Relaxed point defects in ScSbTe3 (Pnma)

Each is one defect in a periodic cell, named by the atoms that it adds and removes. Nearby atoms may have rearranged, and its site needn't be the most stable one. Unless it was free, the lattice is the bulk crystal's, which may come from another functional.

One Te vacancy (Sb12Sc12Te35, charge +2), relaxed in r2SCAN:
59
Lattice="10.6314 0 0 0 12.6316 0 0 0 15.0956" pbc="T T T"
Te 7.065 1.052 0.294
Sc 1.521 1.071 0.417
Te 6.954 5.166 0.353
Te 6.956 9.58 0.364
Sc 1.625 5.274 0.596
Sc 1.616 9.474 0.6
Sb 5.095 3.414 1.734
Sb 5.065 11.345 1.709
Te 0.128 3.101 1.83
Te 0.142 11.655 1.834
Te 0.08 7.369 1.894
Sb 4.813 7.374 1.888
Te 3.292 5.261 3.033
Te 3.293 9.488 3.032
Te 8.396 1.054 4.49
Te 8.411 5.275 4.485
Te 8.409 9.479 4.493
Sb 10.087 3.166 5.532
Sb 10.105 7.386 5.535
Sb 10.095 11.599 5.532
Te 5.301 3.156 5.841
Te 5.302 11.572 5.847
Te 5.31 7.364 5.896
Sc 6.885 1.049 7.03
Sc 6.918 5.248 7.016
Sc 6.914 9.483 7.028
Te 1.783 1.055 7.176
Te 1.791 5.263 7.188
Te 1.789 9.476 7.194
Te 8.815 3.156 8.071
Te 8.816 7.371 8.07
Te 8.819 11.59 8.072
Sc 3.687 3.139 8.184
Sc 3.663 7.371 8.219
Sc 3.687 11.602 8.191
Te 5.271 1.059 9.44
Te 5.28 5.265 9.445
Te 5.271 9.478 9.455
Sb 0.492 1.038 9.72
Sb 0.466 5.246 9.711
Sb 0.459 9.456 9.711
Te 2.186 3.167 10.734
Te 2.177 11.562 10.736
Te 2.149 7.364 10.762
Te 7.697 3.155 11.94
Te 7.699 11.588 11.946
Te 7.622 7.373 12.108
Sb 5.77 5.199 12.502
Sb 5.774 9.534 12.539
Sb 5.875 1.049 12.676
Te 10.554 1.059 13.253
Te 10.504 5.281 13.381
Te 10.5 9.459 13.383
Te 3.47 3.151 14.55
Te 3.444 7.379 14.506
Te 3.448 11.602 14.525
Sc 9.028 3.123 14.627
Sc 9.04 11.611 14.637
Sc 9.104 7.364 14.688

One Te vacancy (Sb12Sc12Te35, charge -2), relaxed in r2SCAN:
59
Lattice="10.6314 0 0 0 12.6316 0 0 0 15.0956" pbc="T T T"
Te 6.989 0.98 0.337
Te 6.968 5.186 0.298
Te 6.954 9.407 0.315
Sc 1.49 0.977 0.534
Sc 1.514 5.203 0.536
Sc 1.482 9.401 0.548
Te 10.582 3.092 1.77
Te 10.585 7.283 1.799
Te 10.583 11.515 1.821
Sb 4.751 3.116 1.945
Sb 4.75 7.317 1.949
Sb 4.721 11.517 2.007
Te 3.069 1.013 3.046
Te 3.08 5.204 3.042
Te 3.062 9.402 3.062
Te 8.404 1.032 4.474
Te 8.431 5.304 4.506
Te 8.402 9.408 4.528
Sb 10.043 3.142 5.619
Sb 10.065 11.536 5.597
Sb 10.07 7.356 5.715
Te 5.233 3.147 5.789
Te 5.268 11.515 5.762
Te 5.148 7.339 5.893
Te 1.765 1.038 7.024
Sc 6.816 1.042 6.966
Sc 6.833 5.265 7.005
Sc 6.799 9.404 7.016
Te 1.707 5.243 7.288
Te 1.623 9.584 7.52
Te 8.678 11.593 8.046
Te 8.672 3.138 8.07
Sc 3.663 11.571 8.146
Sc 3.635 3.109 8.175
Te 8.682 7.34 8.151
Sc 3.574 7.331 8.339
Te 5.217 0.984 9.379
Te 5.251 5.182 9.395
Te 5.252 9.457 9.425
Sb 0.467 0.711 9.537
Sb 0.638 5.171 10.003
Sb 1.558 10.725 10.128
Te 2.216 2.876 10.721
Te 2.28 7.207 10.918
Te 7.545 3.093 11.918
Te 7.553 7.306 11.929
Te 7.582 11.525 11.945
Sb 5.729 5.205 12.697
Sb 5.763 9.411 12.684
Sb 5.786 0.98 12.77
Te 10.514 0.943 13.269
Te 10.483 5.193 13.302
Te 10.497 9.404 13.319
Te 3.401 3.086 14.542
Sc 8.96 3.061 14.535
Te 3.411 7.303 14.54
Sc 8.95 7.325 14.572
Te 3.391 11.506 14.579
Sc 8.968 11.479 14.584

One Te vacancy (Sb12Sc12Te35, charge -1, atomic moments summing to 0.5 μB), loosely relaxed in r2SCAN:
59
Lattice="10.6314 0 0 0 12.6316 0 0 0 15.0956" pbc="T T T"
Te 7.023 0.98 0.39
Te 7.01 5.186 0.368
Te 7.016 9.4 0.403
Sc 1.509 0.98 0.555
Sc 1.521 5.197 0.569
Sc 1.506 9.394 0.566
Te 10.588 3.084 1.786
Te 10.589 7.286 1.805
Te 10.6 11.506 1.823
Sb 4.75 3.119 2.043
Sb 4.74 7.318 2.082
Sb 4.719 11.517 2.053
Te 3.052 1.002 3.084
Te 3.052 5.197 3.108
Te 3.037 9.415 3.108
Te 8.371 1.033 4.433
Te 8.378 5.304 4.46
Te 8.302 9.429 4.494
Sb 10.03 3.157 5.542
Sb 10.012 11.541 5.517
Sb 9.994 7.374 5.63
Te 5.269 3.157 5.737
Te 5.303 11.54 5.709
Te 5.172 7.347 5.873
Te 1.763 1.053 6.951
Sc 6.836 1.07 6.974
Sc 6.834 5.265 6.995
Sc 6.793 9.407 7.037
Te 1.681 5.241 7.235
Te 1.653 9.565 7.373
Te 8.708 3.143 8.033
Sc 3.669 11.608 7.977
Te 8.689 11.575 8.024
Sc 3.667 3.141 8.114
Te 8.68 7.347 8.122
Sc 3.569 7.3 8.308
Te 5.192 0.975 9.333
Te 5.27 5.183 9.377
Te 5.115 9.535 9.417
Sb 0.579 0.767 9.499
Sb 0.619 5.181 9.951
Sb 1.394 10.549 10.013
Te 2.245 2.882 10.672
Te 2.272 7.2 10.886
Te 7.518 3.083 11.936
Te 7.511 7.299 11.952
Te 7.529 11.507 11.973
Sb 5.748 5.185 12.841
Sb 5.791 0.977 12.89
Sb 5.775 9.392 12.887
Te 10.549 0.946 13.284
Te 10.53 5.186 13.307
Te 10.532 9.401 13.319
Sc 8.981 3.065 14.528
Te 3.431 3.094 14.612
Te 3.46 7.293 14.632
Sc 8.976 7.305 14.552
Te 3.412 11.505 14.614
Sc 8.988 11.491 14.571

One Sc vacancy (Sb12Sc11Te36, charge -3), relaxed in r2SCAN:
59
Lattice="10.6314 0 0 0 12.6316 0 0 0 15.0956" pbc="T T T"
Te 7.208 5.308 0.416
Te 7.227 9.448 0.444
Te 7.191 1.06 0.491
Sc 1.594 5.225 0.636
Sc 1.602 9.502 0.612
Te 0.021 3.183 1.843
Te 0.041 7.362 1.784
Te 0.044 11.531 1.84
Sb 4.751 11.654 2.04
Sb 4.754 3.092 2.076
Sb 4.838 7.372 2.164
Te 2.875 1.041 2.726
Te 3.139 9.495 3.144
Te 3.136 5.242 3.167
Te 8.305 1.047 4.397
Te 8.315 5.309 4.455
Te 8.317 9.449 4.463
Sb 10.108 3.174 5.134
Sb 10.117 11.587 5.174
Sb 10.077 7.384 5.443
Te 5.341 11.61 5.746
Te 5.341 3.124 5.75
Te 5.385 7.369 5.774
Sc 6.913 1.058 7.042
Sc 6.874 5.207 7.051
Te 1.766 5.268 7.102
Te 1.763 9.477 7.096
Sc 6.87 9.537 7.057
Te 1.728 1.058 7.198
Te 8.876 3.166 7.871
Te 8.878 11.584 7.881
Te 8.815 7.376 8.024
Sc 3.679 3.093 8.059
Sc 3.715 7.371 8.084
Sc 3.678 11.651 8.06
Te 5.272 1.058 9.372
Te 5.206 5.245 9.36
Te 5.2 9.507 9.363
Sb 0.479 5.237 9.667
Sb 0.474 9.493 9.661
Sb 0.411 1.057 10.004
Te 2.193 7.373 10.621
Te 2.251 3.172 10.657
Te 2.235 11.578 10.657
Te 7.601 7.359 11.948
Te 7.481 3.191 12.05
Te 7.492 11.552 12.057
Sb 5.818 1.046 13.106
Sb 5.76 5.255 13.078
Sb 5.79 9.462 13.1
Te 10.592 1.076 13.199
Te 0.09 5.247 13.316
Te 0.07 9.513 13.298
Sc 9.096 7.377 14.449
Sc 9.135 3.158 14.536
Te 3.672 11.443 14.53
Sc 9.151 11.615 14.538
Te 3.686 3.291 14.565
Te 3.526 7.364 14.747

One Sc vacancy (Sb12Sc11Te36, charge -2, atomic moments summing to 0.6 μB), relaxed in r2SCAN:
59
Lattice="10.6314 0 0 0 12.6316 0 0 0 15.0956" pbc="T T T"
Te 7.221 1.058 0.53
Te 7.238 5.273 0.504
Te 7.239 9.477 0.524
Sc 1.654 5.26 0.581
Sc 1.635 9.477 0.583
Te 0.067 7.355 1.813
Te 0.128 3.183 1.863
Te 0.12 11.523 1.872
Sb 4.61 3.068 2.048
Sb 4.618 11.693 1.988
Sb 4.864 7.39 2.147
Te 2.61 1.062 2.647
Te 3.136 5.28 3.136
Te 3.139 9.493 3.123
Te 8.345 1.054 4.406
Te 8.348 5.271 4.436
Te 8.339 9.472 4.448
Sb 10.125 3.162 5.263
Sb 10.123 11.595 5.274
Sb 10.077 7.38 5.409
Te 5.311 3.125 5.719
Te 5.363 7.369 5.741
Te 5.312 11.614 5.72
Sc 6.88 1.057 7.01
Sc 6.853 5.219 7.011
Sc 6.848 9.528 7.02
Te 1.77 5.264 7.082
Te 1.772 9.478 7.079
Te 1.725 1.059 7.189
Te 8.839 3.166 7.901
Te 8.839 11.581 7.908
Te 8.8 7.374 7.981
Sc 3.699 3.116 8.074
Sc 3.721 7.373 8.084
Sc 3.698 11.63 8.073
Te 5.277 1.06 9.372
Te 5.23 5.256 9.356
Te 5.225 9.5 9.362
Sb 0.474 5.244 9.63
Sb 0.471 9.48 9.626
Sb 0.425 1.051 9.892
Te 2.223 3.173 10.648
Te 2.185 7.37 10.613
Te 2.213 11.57 10.646
Te 7.603 7.353 12.009
Te 7.527 3.183 12.079
Te 7.55 11.554 12.089
Sb 5.886 1.04 13.117
Sb 5.808 5.24 13.149
Sb 5.84 9.469 13.15
Te 10.612 1.071 13.219
Te 0.064 5.259 13.319
Te 0.045 9.495 13.315
Te 3.617 3.289 14.52
Sc 9.089 7.376 14.511
Te 3.61 11.435 14.482
Sc 9.165 3.125 14.558
Sc 9.19 11.643 14.572
Te 3.57 7.372 14.703

One interstitial Te atom (Sb12Sc12Te37, charge -2), relaxed in r2SCAN:
61
Lattice="10.6314 0 0 0 12.6316 0 0 0 15.0956" pbc="T T T"
Te 6.767 1.154 0.159
Te 6.761 9.373 0.151
Te 7.046 5.266 0.269
Sc 1.579 1.035 0.39
Sc 1.571 9.488 0.412
Sc 1.484 5.261 0.523
Sb 4.792 11.589 1.637
Te 10.555 3.13 1.672
Te 10.56 7.391 1.679
Te 0.293 11.587 1.835
Sb 4.769 3.198 1.955
Sb 4.777 7.347 1.959
Te 7.549 11.559 2.617
Te 3.157 1.069 2.931
Te 3.177 9.47 2.94
Te 3.042 5.267 3.053
Te 8.715 1.123 4.537
Te 8.603 5.274 4.617
Te 8.726 9.397 4.556
Sb 10.308 11.584 5.66
Te 5.445 3.159 5.797
Sb 10.242 3.228 5.832
Te 5.442 7.361 5.793
Te 5.474 11.573 5.801
Sb 10.251 7.314 5.863
Sc 7.048 1.067 6.983
Sc 6.997 5.262 7.048
Sc 7.055 9.451 6.985
Te 1.852 1.084 7.224
Te 1.836 9.443 7.247
Te 1.95 5.262 7.318
Sc 3.806 11.578 8.078
Te 8.916 11.581 8.139
Sc 3.822 3.157 8.158
Sc 3.82 7.376 8.152
Te 8.835 3.181 8.278
Te 8.83 7.346 8.297
Te 5.37 1.021 9.312
Te 5.366 9.51 9.311
Te 5.33 5.271 9.406
Sb 0.551 1.041 9.832
Sb 0.646 5.255 9.926
Sb 0.539 9.472 9.863
Te 2.304 11.586 10.671
Te 2.358 3.099 10.791
Te 2.348 7.437 10.791
Te 7.497 3.165 11.86
Te 7.512 7.372 11.867
Te 7.482 11.578 12.134
Sb 5.615 1.075 12.618
Sb 5.611 9.429 12.604
Sb 5.771 5.263 12.77
Te 10.511 5.265 13.194
Te 10.358 0.956 13.268
Te 10.367 9.581 13.283
Te 3.214 11.576 14.165
Sc 8.949 3.143 14.448
Te 3.435 3.221 14.535
Te 3.43 7.314 14.548
Sc 8.956 7.385 14.454
Sc 8.759 11.576 14.963

One interstitial Sc atom (Sb12Sc13Te36, charge +3), loosely relaxed in r2SCAN:
61
Lattice="10.6314 0 0 0 12.6316 0 0 0 15.0956" pbc="T T T"
Te 7.079 1.047 0.32
Te 7.067 5.274 0.316
Te 7.069 9.472 0.281
Sc 1.686 1.145 0.486
Sc 1.687 5.166 0.493
Sc 1.754 9.467 0.463
Te 0.071 3.152 1.768
Te 0.055 7.291 1.759
Te 0.061 11.648 1.751
Sb 4.821 3.168 2.005
Sb 4.815 7.367 2.015
Sb 4.801 11.603 2.023
Sc 9.097 9.474 2.099
Te 3.13 1.056 3.075
Te 3.147 5.269 3.076
Te 3.136 9.476 3.074
Te 8.462 1.023 4.504
Te 8.471 5.304 4.509
Te 8.531 9.481 4.786
Sb 10.08 3.167 5.539
Sb 10.256 11.727 5.734
Te 5.337 3.155 5.755
Sb 10.26 7.24 5.751
Te 5.315 7.406 5.853
Te 5.315 11.536 5.857
Sc 6.89 1.058 7.01
Sc 6.888 5.255 7.008
Sc 6.869 9.473 7.117
Te 1.677 1.072 7.208
Te 1.671 5.242 7.204
Te 1.742 9.476 7.233
Sc 3.728 3.159 8.102
Te 8.791 3.162 8.073
Sc 3.617 7.287 8.137
Sc 3.619 11.666 8.144
Te 8.797 7.342 8.164
Te 8.811 11.618 8.156
Te 5.235 1.073 9.389
Te 5.234 5.255 9.389
Te 5.16 9.476 9.405
Sb 0.455 1.06 9.846
Sb 0.453 5.243 9.848
Sb 0.465 9.465 9.823
Te 2.261 3.165 10.675
Te 2.212 7.36 10.74
Te 2.207 11.591 10.744
Te 7.622 7.35 11.804
Te 7.625 11.607 11.8
Te 7.636 3.162 11.897
Sb 5.765 9.476 12.24
Sb 5.867 1.065 12.768
Sb 5.858 5.252 12.756
Te 10.603 1.077 13.258
Te 10.613 5.252 13.259
Te 10.613 9.479 13.295
Sc 9.019 7.307 14.394
Sc 9.016 11.642 14.392
Te 3.568 3.158 14.53
Sc 9.023 3.163 14.545
Te 3.512 7.334 14.577
Te 3.511 11.602 14.576

One interstitial Sc atom (Sb12Sc13Te36, charge +2, atomic moments summing to 0.5 μB), loosely relaxed in r2SCAN:
61
Lattice="10.6314 0 0 0 12.6316 0 0 0 15.0956" pbc="T T T"
Te 7.074 1.049 0.318
Te 7.066 5.261 0.309
Te 7.051 9.474 0.251
Sc 1.697 1.149 0.502
Sc 1.697 5.172 0.504
Sc 1.747 9.474 0.472
Te 0.027 7.295 1.743
Te 0.043 11.657 1.734
Te 0.05 3.164 1.751
Sb 4.811 3.176 1.99
Sb 4.803 7.369 1.991
Sb 4.786 11.606 2.004
Sc 9.087 9.486 2.071
Te 3.144 1.061 3.083
Te 3.15 5.273 3.078
Te 3.14 9.469 3.077
Te 8.472 1.025 4.517
Te 8.484 5.296 4.522
Te 8.534 9.472 4.773
Sb 10.089 3.164 5.567
Sb 10.254 11.718 5.738
Te 5.339 3.159 5.755
Sb 10.269 7.234 5.764
Te 5.32 7.402 5.855
Te 5.316 11.542 5.859
Sc 6.891 1.061 7.014
Sc 6.894 5.256 7.014
Sc 6.871 9.477 7.117
Te 1.676 1.063 7.225
Te 1.657 5.253 7.241
Te 1.729 9.469 7.256
Sc 3.717 3.158 8.086
Te 8.784 3.158 8.092
Sc 3.627 7.298 8.142
Sc 3.626 11.651 8.147
Te 8.796 7.344 8.173
Te 8.805 11.615 8.161
Te 5.223 1.08 9.376
Te 5.223 5.248 9.377
Te 5.177 9.479 9.401
Sb 0.462 1.048 9.887
Sb 0.457 5.245 9.92
Sb 0.472 9.463 9.876
Te 2.275 3.16 10.678
Te 2.237 7.368 10.76
Te 2.23 11.586 10.759
Te 7.604 7.314 11.782
Te 7.614 11.647 11.772
Te 7.651 3.176 11.857
Sb 5.799 9.453 12.25
Sb 5.917 1.058 12.737
Sb 5.897 5.219 12.73
Te 10.63 1.088 13.266
Te -0.001 5.244 13.264
Te 10.583 9.478 13.301
Sc 8.995 7.288 14.362
Sc 8.995 11.666 14.358
Te 3.547 3.165 14.532
Sc 9.009 3.158 14.517
Te 3.495 7.347 14.568
Te 3.497 11.607 14.57

One interstitial Sb atom (Sb13Sc12Te36, charge +3), relaxed in r2SCAN:
61
Lattice="10.6314 0 0 0 12.6316 0 0 0 15.0956" pbc="T T T"
Te 7.045 1.012 0.301
Te 7.066 9.511 0.317
Te 7.02 5.268 0.429
Sc 1.57 1.18 0.541
Sc 1.58 9.337 0.538
Sc 1.59 5.255 0.562
Te 0.005 3.185 1.847
Te 0.005 11.576 1.784
Te 0.018 7.32 1.853
Sb 4.772 3.168 2.054
Sb 4.769 7.369 2.051
Sb 4.483 11.584 2.083
Sb 7.758 11.575 2.217
Te 3.119 5.263 3.118
Te 2.987 1.112 3.162
Te 2.991 9.42 3.162
Te 8.544 1.095 4.572
Te 8.477 5.269 4.551
Te 8.569 9.45 4.559
Sb 10.209 3.24 5.631
Sb 10.217 7.302 5.637
Sb 10.229 11.599 5.668
Te 5.358 3.128 5.856
Te 5.353 7.39 5.851
Te 5.345 11.577 5.889
Sc 6.976 1.05 7.022
Sc 6.981 9.473 6.999
Sc 6.916 5.262 7.06
Te 1.784 1.084 7.215
Te 1.712 5.262 7.247
Te 1.783 9.454 7.211
Te 8.849 3.167 8.122
Te 8.843 7.37 8.118
Te 8.852 11.582 8.131
Sc 3.699 3.233 8.171
Sc 3.692 7.298 8.162
Sc 3.618 11.589 8.174
Te 5.259 1.067 9.39
Te 5.284 5.273 9.447
Te 5.266 9.464 9.373
Sb 0.498 1.059 9.792
Sb 0.496 9.447 9.788
Sb 0.478 5.251 9.887
Te 2.246 7.368 10.748
Te 2.246 3.158 10.754
Te 2.21 11.58 10.766
Te 7.687 11.585 11.753
Te 7.59 3.168 12.01
Te 7.596 7.36 12.012
Sb 5.758 0.995 12.303
Sb 5.755 9.522 12.262
Sb 5.783 5.257 12.905
Te 10.581 1.118 13.268
Te 10.502 5.267 13.302
Te 10.584 9.422 13.271
Sc 9.094 11.578 14.345
Te 3.505 3.16 14.601
Sc 9.023 3.16 14.636
Te 3.5 7.348 14.602
Sc 9.033 7.363 14.642
Te 3.286 11.574 14.629

One interstitial Sb atom (Sb13Sc12Te36, charge +2, atomic moments summing to 0.6 μB), relaxed in r2SCAN:
61
Lattice="10.6314 0 0 0 12.6316 0 0 0 15.0956" pbc="T T T"
Te 6.937 1.115 0.22
Te 7.003 9.414 0.32
Te 7.032 5.269 0.411
Sc 1.568 1.158 0.539
Sc 1.58 9.357 0.528
Sc 1.564 5.256 0.573
Te 10.603 3.168 1.822
Te 0.001 7.336 1.839
Te 0.129 11.552 1.871
Sb 4.778 3.179 2.041
Sb 4.535 11.59 2.028
Sb 4.786 7.35 2.061
Sb 7.832 11.513 2.145
Te 3.028 1.105 3.139
Te 3.097 5.261 3.124
Te 3.035 9.424 3.131
Te 8.482 5.274 4.544
Te 8.526 1.076 4.554
Te 8.57 9.429 4.559
Sb 10.195 3.22 5.609
Sb 10.223 7.302 5.655
Sb 10.215 11.59 5.669
Te 5.36 3.146 5.822
Te 5.355 7.384 5.846
Te 5.349 11.558 5.851
Sc 6.939 1.048 7.019
Sc 6.973 9.471 7.005
Sc 6.92 5.259 7.051
Te 1.764 1.068 7.219
Te 1.74 5.246 7.245
Te 1.777 9.456 7.235
Te 8.842 3.159 8.106
Te 8.84 7.36 8.128
Te 8.831 11.58 8.133
Sc 3.719 3.187 8.154
Sc 3.696 7.31 8.162
Sc 3.66 11.603 8.155
Te 5.278 1.054 9.391
Te 5.273 5.263 9.427
Te 5.271 9.474 9.386
Sb 0.5 1.052 9.817
Sb 0.495 9.452 9.828
Sb 0.495 5.247 9.874
Te 2.265 3.153 10.744
Te 2.253 7.367 10.756
Te 2.233 11.579 10.752
Te 7.651 11.624 11.868
Te 7.581 3.196 11.953
Te 7.598 7.381 11.986
Sb 5.753 9.532 12.326
Sb 5.747 1.059 12.48
Sb 5.802 5.276 12.889
Te 10.559 1.084 13.289
Te 10.525 5.273 13.289
Te 10.547 9.478 13.293
Sc 9.022 11.607 14.508
Te 3.484 3.177 14.602
Sc 9.004 3.163 14.578
Te 3.497 7.338 14.619
Sc 9.036 7.372 14.606
Te 3.319 11.578 14.578

Te in place of one Sc atom (Sb12Sc11Te37, charge +1), relaxed in r2SCAN:
60
Lattice="10.6314 0 0 0 12.6316 0 0 0 15.0956" pbc="T T T"
Te 7.079 1.057 0.414
Te 7.112 5.28 0.41
Te 7.135 9.456 0.447
Sc 1.623 5.315 0.52
Sc 1.621 9.417 0.519
Te 1.538 1.044 0.641
Te 0.004 3.184 1.819
Te 0.037 7.365 1.787
Te 10.629 11.532 1.824
Sb 4.828 3.197 2.129
Sb 4.826 11.548 2.128
Sb 4.788 7.372 2.178
Te 3.069 5.264 3.116
Te 3.072 9.468 3.12
Te 3.182 1.046 3.212
Te 8.441 5.245 4.408
Te 8.447 9.499 4.412
Te 8.418 1.056 4.461
Sb 10.14 7.377 5.412
Sb 10.121 3.158 5.498
Sb 10.13 11.602 5.498
Te 5.348 3.154 5.734
Te 5.363 7.358 5.712
Te 5.355 11.573 5.731
Sc 6.895 1.049 6.992
Sc 6.91 5.263 6.959
Sc 6.908 9.464 6.959
Te 1.804 1.056 7.094
Te 1.793 5.267 7.099
Te 1.794 9.476 7.093
Te 8.816 3.163 8.016
Te 8.846 7.366 7.951
Te 8.817 11.571 8.013
Sc 3.735 3.175 8.102
Sc 3.742 7.374 8.078
Sc 3.74 11.57 8.096
Te 5.264 1.059 9.345
Te 5.297 5.28 9.325
Te 5.298 9.471 9.326
Sb 0.546 1.045 9.641
Sb 0.523 5.262 9.653
Sb 0.53 9.454 9.65
Te 2.252 7.366 10.641
Te 2.241 11.57 10.649
Te 2.233 3.165 10.66
Te 7.549 3.148 11.934
Te 7.525 11.6 11.942
Te 7.565 7.379 11.955
Sb 5.812 1.064 12.94
Sb 5.854 5.268 12.927
Sb 5.847 9.475 12.984
Te 10.555 1.062 13.293
Te 10.609 5.262 13.285
Te 10.608 9.496 13.273
Sc 8.992 3.201 14.506
Sc 9.071 7.377 14.508
Sc 8.995 11.559 14.494
Te 3.556 3.228 14.665
Te 3.567 7.369 14.66
Te 3.56 11.503 14.656

Te in place of one Sc atom (Sb12Sc11Te37, charge -1), relaxed in r2SCAN:
60
Lattice="10.6314 0 0 0 12.6316 0 0 0 15.0956" pbc="T T T"
Te 7.069 1.034 0.351
Te 7.178 5.246 0.366
Te 7.193 9.48 0.364
Sc 1.676 5.292 0.525
Sc 1.684 9.42 0.516
Te 0.659 1.102 0.566
Te 0.019 7.37 1.731
Te 10.455 3.451 1.932
Te 10.498 11.342 1.875
Sb 4.765 3.108 1.995
Sb 4.758 11.611 1.997
Sb 4.841 7.365 2.174
Te 3.132 5.245 3.115
Te 3.108 9.484 3.115
Te 3.232 1.044 3.206
Te 8.556 1.063 4.523
Te 8.507 5.271 4.497
Te 8.536 9.499 4.491
Sb 10.195 7.386 5.532
Sb 10.218 3.172 5.621
Sb 10.229 11.613 5.63
Te 5.449 3.164 5.738
Te 5.39 7.373 5.744
Te 5.455 11.574 5.741
Te 1.898 1.061 6.98
Sc 6.956 1.059 7.004
Sc 6.938 5.273 7.005
Sc 6.945 9.471 6.997
Te 1.779 5.274 7.192
Te 1.778 9.465 7.187
Sc 3.758 3.149 8.026
Te 8.851 7.373 8.044
Sc 3.76 11.598 8.022
Te 8.849 3.162 8.111
Sc 3.765 7.374 8.084
Te 8.851 11.59 8.116
Te 5.286 1.062 9.332
Te 5.283 5.261 9.325
Te 5.292 9.493 9.323
Sb 0.466 1.042 9.7
Sb 0.572 5.259 9.835
Sb 0.574 9.466 9.83
Te 2.301 3.122 10.616
Te 2.305 11.621 10.608
Te 2.353 7.375 10.699
Te 7.511 7.357 11.946
Te 7.456 3.198 11.981
Te 7.475 11.538 11.954
Te 10.319 1.038 12.67
Sb 5.768 1.031 12.888
Sb 5.725 5.256 13.023
Sb 5.753 9.453 13.011
Te 0.025 5.209 13.274
Te 0.029 9.513 13.255
Sc 9.064 7.367 14.434
Sc 9.094 11.677 14.427
Sc 9.082 3.038 14.464
Te 3.53 3.253 14.548
Te 3.539 11.476 14.547
Te 3.592 7.364 14.69

Te in place of one Sc atom (Sb12Sc11Te37, charge -2, atomic moments summing to 0.6 μB), relaxed in r2SCAN:
60
Lattice="10.6314 0 0 0 12.6316 0 0 0 15.0956" pbc="T T T"
Te 7.039 1.032 0.292
Te 7.176 5.252 0.294
Te 7.18 9.474 0.278
Sc 1.702 5.306 0.465
Sc 1.708 9.427 0.452
Te 0.466 1.145 0.89
Te 0.021 7.374 1.667
Te 10.456 11.082 1.838
Sb 4.838 3.104 1.881
Te 10.425 3.73 1.921
Sb 4.817 11.608 1.87
Sb 4.913 7.368 2.025
Te 3.216 5.264 3.023
Te 3.182 9.468 3.022
Te 3.388 1.041 3.181
Te 8.579 1.064 4.512
Te 8.464 5.31 4.618
Te 8.507 9.456 4.597
Sb 10.209 3.193 5.652
Sb 10.193 7.387 5.677
Sb 10.234 11.597 5.651
Te 5.457 3.173 5.763
Te 5.384 7.369 5.786
Te 5.47 11.564 5.755
Te 1.865 1.054 6.971
Sc 6.964 1.058 6.999
Sc 6.915 5.275 7.097
Sc 6.929 9.465 7.073
Te 1.748 5.269 7.232
Te 1.747 9.464 7.225
Sc 3.714 3.125 8.01
Sc 3.722 11.61 7.997
Te 8.834 3.157 8.147
Sc 3.728 7.371 8.09
Te 8.845 11.599 8.135
Te 8.832 7.375 8.176
Te 5.273 1.057 9.325
Te 5.207 5.24 9.376
Te 5.224 9.505 9.362
Sb 0.397 1.036 9.854
Sb 0.538 5.244 9.939
Sb 0.539 9.48 9.94
Te 2.303 3.107 10.621
Te 2.315 11.637 10.607
Te 2.342 7.379 10.712
Te 7.526 7.355 11.875
Te 7.518 11.551 11.938
Te 7.524 3.174 11.98
Sb 5.759 1.032 12.795
Te 10.471 1.034 12.819
Sb 5.733 5.225 12.93
Sb 5.741 9.473 12.911
Te 0.017 5.201 13.213
Te 0.022 9.516 13.197
Sc 9.059 7.364 14.37
Te 3.548 11.506 14.447
Sc 9.119 3.021 14.511
Te 3.552 3.232 14.466
Sc 9.108 11.682 14.459
Te 3.624 7.363 14.581

Sc in place of one Te atom (Sb12Sc13Te35, charge +1), loosely relaxed in r2SCAN:
60
Lattice="10.6314 0 0 0 12.6316 0 0 0 15.0956" pbc="T T T"
Te 3.673 2.974 0.207
Sc 1.636 0.99 0.312
Te 7.268 1.018 0.473
Te 7.264 5.25 0.485
Sc 1.677 9.422 0.536
Te 7.258 9.446 0.452
Sc 1.728 5.304 0.797
Te 0.03 3.09 1.791
Te 0.018 7.436 1.8
Te 0.097 11.662 1.786
Sb 4.8 11.737 1.97
Sb 4.619 7.364 2.409
Sb 3.593 1.656 2.724
Te 3.051 9.696 3.118
Te 2.927 5.418 3.403
Sc 0.786 1.126 3.664
Te 8.571 1.099 4.414
Te 8.474 5.321 4.375
Te 8.451 9.515 4.351
Sb 10.267 7.435 5.181
Sb 10.222 3.432 5.578
Sb 10.143 11.465 5.551
Te 5.464 11.639 5.631
Te 5.478 3.24 5.681
Te 5.386 7.431 5.712
Te 1.978 1.098 6.805
Sc 6.934 1.124 6.926
Sc 6.963 9.493 6.93
Sc 6.955 5.366 6.951
Te 1.796 5.3 7.056
Te 1.815 9.521 7.06
Te 8.978 7.437 7.816
Sc 3.85 3.23 7.998
Te 8.874 3.217 8.03
Sc 3.845 11.588 7.986
Te 8.846 11.629 8.026
Sc 3.792 7.432 8.078
Te 5.329 1.09 9.259
Te 5.324 5.329 9.291
Te 5.357 9.517 9.284
Sb 0.626 1.085 9.425
Sb 0.542 5.292 9.639
Sb 0.547 9.484 9.632
Te 2.281 3.166 10.526
Te 2.291 11.642 10.51
Te 2.276 7.4 10.613
Te 7.557 3.156 11.931
Te 7.566 7.306 11.936
Te 7.477 11.581 11.935
Sb 5.883 1.061 13.116
Sb 5.954 5.252 13.085
Sb 5.896 9.427 13.083
Te 10.615 1.058 13.154
Te 0.053 9.482 13.273
Te 0.193 5.216 13.414
Sc 9.069 3.181 14.438
Sc 9.04 11.562 14.422
Sc 9.122 7.318 14.48
Te 3.552 11.515 14.51
Te 3.588 7.316 14.784
